Relaxed structures: P63/mmc Ti(0001) on Fm-3m TbAs(100)

16 cells of Ti(0001) on 7 of TbAs(100), with [11-20] along [001]; the film is strained by +0.4% and −0.6% in the plane and +0.1% along its normal. The learned potential PET-MAD placed the film on the substrate, for up to three pairs of terminations. DFT then relaxed up to 6 Å on each side of the interface, with the rest of the substrate held and the rest of the film rigid, and the same atoms of each slab alone.

The interface (As28Tb28Ti80), relaxed in r2SCAN+rVV10:
136
Lattice="4.1182 4.1182 0 -16.4728 12.3546 0 0 0 33.6" pbc="T T F"
As -0.001 0.005 6.574
As -4.119 4.123 6.574
As -0.001 4.123 6.574
As -8.237 8.241 6.574
As -4.119 8.241 6.574
As -12.355 12.359 6.574
As -8.237 12.359 6.574
Tb -2.062 2.065 6.715
Tb 2.056 2.065 6.715
Tb -6.18 6.183 6.715
Tb -2.062 6.183 6.715
Tb -10.298 10.301 6.715
Tb -6.18 10.301 6.715
Tb -10.298 14.42 6.715
Tb 0 0.003 9.508
As -2.062 2.062 9.537
As 2.056 2.062 9.537
Tb -4.119 4.122 9.508
Tb 0 4.122 9.508
As -6.18 6.181 9.537
As -2.062 6.18 9.537
Tb -8.237 8.24 9.508
Tb -4.119 8.24 9.508
As -10.298 10.299 9.537
As -6.18 10.299 9.537
Tb -12.355 12.358 9.508
Tb -8.237 12.358 9.508
As -10.298 14.417 9.537
As -0.004 0.008 12.403
Tb -2.057 2.059 12.383
Tb 2.055 2.067 12.42
As -4.111 4.114 12.364
As -0.006 4.127 12.357
Tb -6.17 6.172 12.414
Tb -2.061 6.182 12.384
As -8.215 8.217 12.391
As -4.108 8.229 12.398
Tb -10.297 10.3 12.419
Tb -6.184 10.305 12.436
As -12.375 12.377 12.404
Tb -10.284 14.404 12.429
As -8.237 12.357 12.46
Tb -4.033 4.036 15.108
Tb -0.083 4.205 15.104
Tb -0.003 0.007 15.163
Tb -8.203 8.206 15.18
Tb -4.102 8.225 15.168
As -10.288 10.291 15.221
Tb -12.379 12.381 15.21
Tb -8.233 12.354 15.367
As -2.005 2.008 15.635
As 1.896 2.227 15.591
As -6.01 6.014 15.576
As -2.096 6.217 15.664
As -6.131 10.253 15.722
As -10.334 14.454 15.747
Ti -10.29 10.292 17.707
Ti -0.178 2.274 17.777
Ti 1.847 4.299 17.777
Ti -3.948 6.045 17.779
Ti -1.923 8.07 17.779
Ti -3.01 3.014 17.902
Ti -6.794 6.798 17.912
Ti -1.054 5.176 17.979
Ti -9.565 7.576 17.973
Ti -7.572 9.569 17.973
Ti -13.006 10.996 18.008
Ti -10.994 13.006 18.009
Ti -13.808 13.809 17.96
Ti -11.652 15.772 18.047
Ti -4.749 8.871 18.09
Ti -8.219 12.34 18.38
Ti -4.244 4.248 20.047
Ti -0.656 0.659 20.077
Ti 1.386 2.736 20.112
Ti -1.417 3.452 20.142
Ti 0.669 5.539 20.142
Ti -2.252 6.374 20.097
Ti -5.064 7.063 20.158
Ti -7.83 7.834 20.232
Ti -2.941 9.186 20.158
Ti -5.897 10.018 20.192
Ti -11.437 11.439 20.237
Ti -14.274 12.265 20.226
Ti -12.263 14.276 20.226
Ti -10.63 8.705 20.288
Ti -8.702 10.633 20.289
Ti -9.511 13.632 20.292
Ti -0.25 2.313 22.518
Ti -3.082 3.086 22.518
Ti 1.809 4.372 22.518
Ti -1.022 5.145 22.518
Ti -3.854 5.917 22.518
Ti -6.685 6.689 22.518
Ti -9.516 7.461 22.518
Ti -1.795 7.976 22.518
Ti -4.626 8.748 22.518
Ti -7.457 9.52 22.518
Ti -10.289 10.292 22.518
Ti -13.12 11.065 22.518
Ti -8.229 12.351 22.518
Ti -11.061 13.124 22.518
Ti -13.892 13.896 22.518
Ti -11.833 15.955 22.518
Ti -0.667 0.67 24.879
Ti 1.392 2.729 24.879
Ti -1.44 3.501 24.879
Ti -4.271 4.273 24.879
Ti 0.62 5.56 24.879
Ti -2.212 6.332 24.879
Ti -5.043 7.104 24.879
Ti -7.874 7.877 24.879
Ti -10.706 8.649 24.879
Ti -2.984 9.163 24.879
Ti -5.815 9.936 24.879
Ti -8.646 10.708 24.879
Ti -11.478 11.48 24.879
Ti -14.309 12.252 24.879
Ti -9.419 13.539 24.879
Ti -12.25 14.311 24.879
Ti -0.26 2.309 27.05
Ti -3.091 3.081 27.05
Ti 1.8 4.368 27.05
Ti -1.032 5.14 27.05
Ti -3.863 5.912 27.05
Ti -6.694 6.684 27.05
Ti -9.525 7.457 27.05
Ti -1.804 7.971 27.05
Ti -4.635 8.743 27.05
Ti -7.466 9.516 27.05
Ti -10.298 10.288 27.05
Ti -13.129 11.06 27.05
Ti -8.239 12.347 27.05
Ti -11.07 13.119 27.05
Ti -13.901 13.891 27.05
Ti -11.842 15.95 27.05

The strained slab of P63/mmc Ti(0001) alone (Ti80), relaxed in r2SCAN+rVV10:
80
Lattice="4.1182 4.1182 0 -16.4728 12.3546 0 0 0 22.4" pbc="T T F"
Ti -0.242 2.314 6.688
Ti -3.074 3.083 6.688
Ti 1.813 4.366 6.686
Ti -1.017 5.141 6.687
Ti -3.849 5.912 6.688
Ti -6.681 6.685 6.686
Ti -9.509 7.459 6.687
Ti -1.789 7.972 6.687
Ti -4.621 8.743 6.688
Ti -7.451 9.516 6.688
Ti -10.282 10.29 6.687
Ti -13.114 11.06 6.687
Ti -8.223 12.347 6.687
Ti -11.055 13.12 6.687
Ti -13.888 13.893 6.689
Ti -11.825 15.949 6.686
Ti -0.653 0.663 8.833
Ti 1.406 2.722 8.84
Ti -1.426 3.494 8.838
Ti -4.257 4.264 8.837
Ti 0.634 5.552 8.836
Ti -2.199 6.325 8.837
Ti -5.031 7.096 8.837
Ti -7.86 7.869 8.837
Ti -10.692 8.642 8.836
Ti -2.97 9.156 8.836
Ti -5.801 9.929 8.836
Ti -8.633 10.7 8.837
Ti -11.465 11.472 8.837
Ti -14.296 12.244 8.837
Ti -9.405 13.531 8.836
Ti -12.237 14.304 8.837
Ti -0.243 2.309 11.201
Ti -3.075 3.081 11.201
Ti 1.816 4.368 11.201
Ti -1.015 5.14 11.201
Ti -3.847 5.912 11.201
Ti -6.678 6.684 11.201
Ti -9.509 7.456 11.201
Ti -1.788 7.971 11.201
Ti -4.619 8.743 11.201
Ti -7.45 9.515 11.201
Ti -10.281 10.288 11.201
Ti -13.113 11.06 11.201
Ti -8.222 12.347 11.201
Ti -11.053 13.119 11.201
Ti -13.885 13.891 11.201
Ti -11.826 15.95 11.201
Ti -0.66 0.665 13.562
Ti 1.399 2.724 13.562
Ti -1.432 3.496 13.562
Ti -4.264 4.268 13.562
Ti 0.627 5.555 13.562
Ti -2.205 6.327 13.562
Ti -5.036 7.1 13.562
Ti -7.867 7.872 13.562
Ti -10.698 8.644 13.562
Ti -2.977 9.159 13.562
Ti -5.808 9.931 13.562
Ti -8.639 10.703 13.562
Ti -11.471 11.475 13.562
Ti -14.302 12.247 13.562
Ti -9.412 13.534 13.562
Ti -12.243 14.306 13.562
Ti -0.252 2.304 15.734
Ti -3.084 3.076 15.734
Ti 1.807 4.363 15.734
Ti -1.025 5.135 15.734
Ti -3.856 5.908 15.734
Ti -6.687 6.68 15.734
Ti -9.518 7.452 15.734
Ti -1.797 7.967 15.734
Ti -4.628 8.739 15.734
Ti -7.459 9.511 15.734
Ti -10.29 10.283 15.734
Ti -13.122 11.055 15.734
Ti -8.231 12.342 15.734
Ti -11.063 13.114 15.734
Ti -13.894 13.887 15.734
Ti -11.835 15.946 15.734
